Relaxed surfaces of Co3AuGa2 (Pmma)

Miller indices refer to the conventional cell with roughly a = 4.0 Å, b = 4.0 Å, c = 9.5 Å. A slab's termination, or an adsorbate's site, needn't be the most stable one. Unless it was free, the lattice is the bulk crystal's, which may come from another functional.

A (001) slab (2 Au, 6 Co and 4 Ga atoms, net moment 9.8 μB), relaxed in r2SCAN:
12
Lattice="4.1599 0 0 0 4.1917 0 0 0 21.4686" pbc="T T F"
Au 2.08 3.144 7.007
Co 0 1.048 7.25
Ga 2.08 1.048 8.633
Ga 0 3.144 8.668
Co 0 1.048 10.063
Co 2.08 3.144 10.218
Co 2.08 1.048 11.25
Co 0 3.144 11.406
Ga 0 1.048 12.801
Ga 2.08 3.144 12.836
Co 0 3.144 14.219
Au 2.08 1.048 14.461

A (001) slab with CO2H added as an adsorbate (8 Au, 1 C, 24 Co, 16 Ga, 1 H and 2 O atoms, net moment 38.6 μB), relaxed in r2SCAN with the first 24 atoms held:
52
Lattice="0 8.3833 0 -8.3198 -4.1917 0 0 0 21.4686" pbc="T T F"
Au -6.24 -1.048 5.757
Au -2.08 -1.048 5.757
Au -6.24 3.144 5.757
Au -2.08 3.144 5.757
Co -4.16 1.048 6
Co 0 1.048 6
Co -4.16 5.24 6
Co 0 5.24 6
Ga -6.24 -3.144 7.383
Ga -4.16 -1.048 7.418
Ga -6.24 1.048 7.383
Ga -2.08 1.048 7.383
Ga -4.16 3.144 7.418
Ga 0 3.144 7.418
Ga -2.08 5.24 7.383
Ga 0 7.335 7.418
Co -4.16 1.048 8.813
Co 0 1.048 8.813
Co -4.16 5.24 8.813
Co 0 5.24 8.813
Co -6.24 -1.048 8.968
Co -2.08 -1.048 8.968
Co -6.24 3.144 8.968
Co -2.08 3.144 8.968
Co -2.073 1.05 10.05
Co -6.234 1.049 10.077
Co -4.162 3.135 10.132
Co -0.001 3.147 10.133
Co -6.241 5.236 10.109
Co -2.081 5.246 10.076
Co -0.007 7.339 10.132
Co -4.156 -1.054 10.155
Ga -4.127 1.021 11.54
Ga -8.313 1.065 11.547
Ga -6.255 -1.063 11.585
Ga -2.089 -1.009 11.602
Ga -0.015 1.055 11.556
Ga -6.234 3.134 11.586
Ga -2.093 3.146 11.558
Ga -4.17 5.227 11.565
Co -4.191 -1.072 12.981
Co -4.139 3.094 12.953
Co -0.05 3.191 12.951
Co 0.001 7.327 12.955
Au -6.204 1.024 13.16
Au -2.064 1.102 13.218
Au -6.341 5.141 13.214
Au -2.085 5.255 13.163
C -4.575 -1.468 14.802
O -5.42 -2.318 15.128
H -3.334 -0.221 15.452
O -3.963 -0.855 15.828

A (001) slab with CO2H added as an adsorbate (8 Au, 1 C, 24 Co, 16 Ga, 1 H and 2 O atoms, net moment 39 μB), relaxed in r2SCAN with the first 24 atoms held:
52
Lattice="0 8.3833 0 -8.3198 -4.1917 0 0 0 21.4686" pbc="T T F"
Au -6.24 -1.048 5.757
Au -2.08 -1.048 5.757
Au -6.24 3.144 5.757
Au -2.08 3.144 5.757
Co -4.16 1.048 6
Co 0 1.048 6
Co -4.16 5.24 6
Co 0 5.24 6
Ga -6.24 -3.144 7.383
Ga -4.16 -1.048 7.418
Ga -6.24 1.048 7.383
Ga -2.08 1.048 7.383
Ga -4.16 3.144 7.418
Ga 0 3.144 7.418
Ga -2.08 5.24 7.383
Ga 0 7.335 7.418
Co -4.16 1.048 8.813
Co 0 1.048 8.813
Co -4.16 5.24 8.813
Co 0 5.24 8.813
Co -6.24 -1.048 8.968
Co -2.08 -1.048 8.968
Co -6.24 3.144 8.968
Co -2.08 3.144 8.968
Co -6.252 -3.145 10.069
Co -4.162 -1.049 10.125
Co -2.068 1.037 10.112
Co -6.233 1.054 10.068
Co -8.312 3.14 10.143
Co -4.175 3.15 10.12
Co 0 3.161 10.129
Co -2.065 5.232 10.076
Ga -4.131 1.048 11.542
Ga -4.149 5.236 11.507
Ga -6.245 -1.032 11.559
Ga -2.073 -1.043 11.581
Ga -8.303 1.076 11.573
Ga -0.012 1.05 11.566
Ga -6.261 3.135 11.607
Ga -2.079 3.083 11.571
Co -4.158 -1.077 12.939
Co -8.308 -1.027 12.943
Co -4.174 3.158 12.937
Co -8.318 3.141 13.024
Au -2.104 5.169 13.137
Au -6.182 -3.1 13.151
Au -6.185 1.015 13.187
Au -2.184 1.1 13.331
O -0.424 7.774 14.944
C -1.297 0.261 15.037
H -2.314 1.294 16.221
O -1.633 0.613 16.281

A (001) slab with CO2H added as an adsorbate (8 Au, 1 C, 24 Co, 16 Ga, 1 H and 2 O atoms, net moment 37.7 μB), relaxed in r2SCAN with the first 24 atoms held:
52
Lattice="0 8.3833 0 -8.3198 -4.1917 0 0 0 21.4686" pbc="T T F"
Au -6.24 -1.048 5.757
Au -2.08 -1.048 5.757
Au -6.24 3.144 5.757
Au -2.08 3.144 5.757
Co -4.16 1.048 6
Co 0 1.048 6
Co -4.16 5.24 6
Co 0 5.24 6
Ga -6.24 -3.144 7.383
Ga -4.16 -1.048 7.418
Ga -6.24 1.048 7.383
Ga -2.08 1.048 7.383
Ga -4.16 3.144 7.418
Ga 0 3.144 7.418
Ga -2.08 5.24 7.383
Ga 0 7.335 7.418
Co -4.16 1.048 8.813
Co 0 1.048 8.813
Co -4.16 5.24 8.813
Co 0 5.24 8.813
Co -6.24 -1.048 8.968
Co -2.08 -1.048 8.968
Co -6.24 3.144 8.968
Co -2.08 3.144 8.968
Co -6.219 -3.133 9.964
Co -6.277 1.045 10.016
Co -2.101 1.058 9.964
Co -2.043 5.237 10.016
Co 0 7.251 10.144
Co -4.18 -1.049 10.17
Co -4.14 3.143 10.17
Co 0 3.206 10.229
Ga 0 0.965 11.361
Ga -4.195 1.058 11.458
Ga -4.125 5.25 11.458
Ga -2.069 -0.963 11.602
Ga -6.251 3.229 11.602
Ga -6.33 -0.999 11.693
Ga -1.99 3.192 11.693
Ga 0 5.262 11.795
Co 0 7.522 13.038
Co -4.176 -0.937 13.077
Co -4.144 3.255 13.077
Co 0 2.319 13.205
Au -6.072 1.222 13.258
Au -2.455 1.188 13.315
Au -5.865 5.379 13.315
Au -2.248 5.414 13.258
C 0 1.275 14.775
O 0 0.015 14.861
O 0 1.943 15.941
H 0 1.28 16.655

A (001) slab (8 Au, 24 Co and 16 Ga atoms, net moment 39.1 μB), relaxed in r2SCAN with the first 24 atoms held:
48
Lattice="0 8.3833 0 -8.3198 -4.1917 0 0 0 21.4686" pbc="T T F"
Au -6.24 -1.048 5.757
Au -2.08 -1.048 5.757
Au -6.24 3.144 5.757
Au -2.08 3.144 5.757
Co -4.16 1.048 6
Co 0 1.048 6
Co -4.16 5.24 6
Co 0 5.24 6
Ga -6.24 -3.144 7.383
Ga -4.16 -1.048 7.418
Ga -6.24 1.048 7.383
Ga -2.08 1.048 7.383
Ga -4.16 3.144 7.418
Ga 0 3.144 7.418
Ga -2.08 5.24 7.383
Ga 0 7.335 7.418
Co -4.16 1.048 8.813
Co 0 1.048 8.813
Co -4.16 5.24 8.813
Co 0 5.24 8.813
Co -6.24 -1.048 8.968
Co -2.08 -1.048 8.968
Co -6.24 3.144 8.968
Co -2.08 3.144 8.968
Co -6.242 -3.144 10.075
Co -4.159 -1.046 10.138
Co -6.239 1.048 10.071
Co -2.079 1.047 10.07
Co -4.161 3.141 10.137
Co -0.001 3.144 10.138
Co -2.079 5.239 10.074
Co 0 7.337 10.139
Ga -8.318 1.052 11.549
Ga -4.159 5.237 11.547
Ga -6.242 -1.045 11.584
Ga -2.079 -1.045 11.587
Ga -4.159 1.046 11.553
Ga -0.006 1.048 11.554
Ga -6.242 3.141 11.587
Ga -2.08 3.135 11.587
Co -4.163 -1.057 12.968
Co -4.162 3.144 12.967
Co 0 3.149 12.969
Co -0.001 7.338 12.974
Au -6.241 -3.143 13.182
Au -6.242 1.046 13.188
Au -2.085 1.042 13.194
Au -2.077 5.235 13.182

A (001) slab with CO2H added as an adsorbate (8 Au, 1 C, 24 Co, 16 Ga, 1 H and 2 O atoms, net moment 39.6 μB), relaxed in r2SCAN with the first 24 atoms held:
52
Lattice="0 8.3833 0 -8.3198 -4.1917 0 0 0 21.4686" pbc="T T F"
Au -6.24 -1.048 5.757
Au -2.08 -1.048 5.757
Au -6.24 3.144 5.757
Au -2.08 3.144 5.757
Co -4.16 1.048 6
Co 0 1.048 6
Co -4.16 5.24 6
Co 0 5.24 6
Ga -6.24 -3.144 7.383
Ga -4.16 -1.048 7.418
Ga -6.24 1.048 7.383
Ga -2.08 1.048 7.383
Ga -4.16 3.144 7.418
Ga 0 3.144 7.418
Ga -2.08 5.24 7.383
Ga 0 7.335 7.418
Co -4.16 1.048 8.813
Co 0 1.048 8.813
Co -4.16 5.24 8.813
Co 0 5.24 8.813
Co -6.24 -1.048 8.968
Co -2.08 -1.048 8.968
Co -6.24 3.144 8.968
Co -2.08 3.144 8.968
Co -6.298 -3.143 10.033
Co -2.021 1.048 10.033
Co -6.231 1.048 10.073
Co -2.089 5.24 10.073
Co -4.16 -1.047 10.15
Co -4.16 3.144 10.15
Co 0 3.065 10.159
Co 0 7.415 10.159
Ga -4.091 1.049 11.437
Ga -4.229 5.24 11.437
Ga 0 5.24 11.429
Ga -6.277 -1.113 11.616
Ga -2.043 -0.982 11.615
Ga -2.042 3.078 11.616
Ga -6.277 3.209 11.615
Ga 0 1.049 11.88
Co -4.16 -1.048 13.071
Au -6.008 1.047 13.093
Co -4.16 3.144 13.071
Co 0 3.462 13.09
Au -2.312 5.239 13.093
Co 0 7.022 13.087
Au -2.327 1.047 13.302
Au -5.993 5.239 13.302
O 0 4.106 14.961
O 0 6.382 14.959
C 0 5.245 15.5
H 0 5.246 16.6

A (001) slab (8 Au, 24 Co and 16 Ga atoms, net moment 39.1 μB), relaxed in r2SCAN with the first 24 atoms held:
48
Lattice="0 8.3833 0 -8.3198 -4.1917 0 0 0 21.4686" pbc="T T F"
Au -6.24 -1.048 5.757
Au -2.08 -1.048 5.757
Au -6.24 3.144 5.757
Au -2.08 3.144 5.757
Co -4.16 1.048 6
Co 0 1.048 6
Co -4.16 5.24 6
Co 0 5.24 6
Ga -6.24 -3.144 7.383
Ga -4.16 -1.048 7.418
Ga -6.24 1.048 7.383
Ga -2.08 1.048 7.383
Ga -4.16 3.144 7.418
Ga 0 3.144 7.418
Ga -2.08 5.24 7.383
Ga 0 7.335 7.418
Co -4.16 1.048 8.813
Co 0 1.048 8.813
Co -4.16 5.24 8.813
Co 0 5.24 8.813
Co -6.24 -1.048 8.968
Co -2.08 -1.048 8.968
Co -6.24 3.144 8.968
Co -2.08 3.144 8.968
Co -6.252 -3.144 10.066
Co -6.252 1.048 10.065
Co -2.068 1.048 10.066
Co 0 3.142 10.136
Co -2.068 5.24 10.065
Co 0 7.337 10.136
Co -4.16 -1.048 10.155
Co -4.16 3.144 10.155
Ga -4.161 1.048 11.513
Ga -4.159 5.24 11.513
Ga -6.244 -1.047 11.584
Ga 0 1.048 11.58
Ga -6.244 3.143 11.584
Ga -2.076 3.144 11.584
Ga 0 5.24 11.575
Ga -2.076 7.335 11.584
Co 0 3.146 12.972
Co 0 7.333 12.972
Co -4.16 -1.048 13.089
Co -4.16 3.144 13.089
Au -6.163 1.048 13.194
Au -2.16 1.048 13.194
Au -6.159 5.239 13.194
Au -2.157 5.239 13.194

A (001) slab with CO2H added as an adsorbate (8 Au, 1 C, 24 Co, 16 Ga, 1 H and 2 O atoms, net moment 38.7 μB), relaxed in r2SCAN with the first 24 atoms held:
52
Lattice="0 8.3833 0 -8.3198 -4.1917 0 0 0 21.4686" pbc="T T F"
Au -6.24 -1.048 5.757
Au -2.08 -1.048 5.757
Au -6.24 3.144 5.757
Au -2.08 3.144 5.757
Co -4.16 1.048 6
Co 0 1.048 6
Co -4.16 5.24 6
Co 0 5.24 6
Ga -6.24 -3.144 7.383
Ga -4.16 -1.048 7.418
Ga -6.24 1.048 7.383
Ga -2.08 1.048 7.383
Ga -4.16 3.144 7.418
Ga 0 3.144 7.418
Ga -2.08 5.24 7.383
Ga 0 7.335 7.418
Co -4.16 1.048 8.813
Co 0 1.048 8.813
Co -4.16 5.24 8.813
Co 0 5.24 8.813
Co -6.24 -1.048 8.968
Co -2.08 -1.048 8.968
Co -6.24 3.144 8.968
Co -2.08 3.144 8.968
Co -2.067 5.238 10.037
Co -6.239 -3.141 10.076
Co -6.248 1.049 10.11
Co -2.076 1.052 10.079
Co -4.155 3.137 10.148
Co -0.007 3.144 10.134
Co -8.316 3.152 10.131
Co -4.164 -1.057 10.158
Ga -4.182 1.042 11.547
Ga -4.115 5.197 11.518
Ga -2.087 7.312 11.542
Ga -8.311 -3.121 11.573
Ga -6.231 -1.046 11.581
Ga -6.257 3.148 11.591
Ga -2.083 3.179 11.611
Ga -0.032 5.251 11.56
Co -4.183 3.098 12.985
Co -0.003 3.156 12.961
Co -0.049 7.385 12.951
Co -4.101 -1.173 13.077
Au -6.338 0.956 13.207
Au -2.135 1.002 13.155
Au -6.152 5.264 13.168
Au -2.089 5.289 13.241
C -4.573 2.705 14.809
O -5.435 1.872 15.133
H -3.316 3.934 15.46
O -3.948 3.302 15.836

A (001) slab (8 Au, 24 Co and 16 Ga atoms, net moment 39.2 μB), relaxed in r2SCAN with the first 24 atoms held:
48
Lattice="0 8.3833 0 -8.3198 -4.1917 0 0 0 21.4686" pbc="T T F"
Au -6.24 -1.048 5.757
Au -2.08 -1.048 5.757
Au -6.24 3.144 5.757
Au -2.08 3.144 5.757
Co -4.16 1.048 6
Co 0 1.048 6
Co -4.16 5.24 6
Co 0 5.24 6
Ga -6.24 -3.144 7.383
Ga -4.16 -1.048 7.418
Ga -6.24 1.048 7.383
Ga -2.08 1.048 7.383
Ga -4.16 3.144 7.418
Ga 0 3.144 7.418
Ga -2.08 5.24 7.383
Ga 0 7.335 7.418
Co -4.16 1.048 8.813
Co 0 1.048 8.813
Co -4.16 5.24 8.813
Co 0 5.24 8.813
Co -6.24 -1.048 8.968
Co -2.08 -1.048 8.968
Co -6.24 3.144 8.968
Co -2.08 3.144 8.968
Co -6.248 -3.148 10.07
Co -6.247 1.052 10.07
Co -2.074 1.052 10.069
Co -8.315 3.142 10.139
Co -4.16 3.141 10.137
Co -0.005 3.147 10.14
Co -2.071 5.236 10.07
Co -4.16 -1.049 10.16
Ga -4.158 1.053 11.532
Ga -4.162 5.228 11.525
Ga -6.237 -1.045 11.562
Ga -2.084 -1.045 11.56
Ga -8.318 1.051 11.579
Ga 0 1.051 11.567
Ga -6.251 3.14 11.609
Ga -2.071 3.142 11.609
Co -8.307 -1.049 12.975
Co -4.161 3.142 12.97
Co -0.017 7.349 12.974
Co -4.165 -1.047 13.097
Au -6.196 -3.1 13.189
Au -6.191 1 13.198
Au -2.119 1.002 13.196
Au -2.13 5.285 13.188
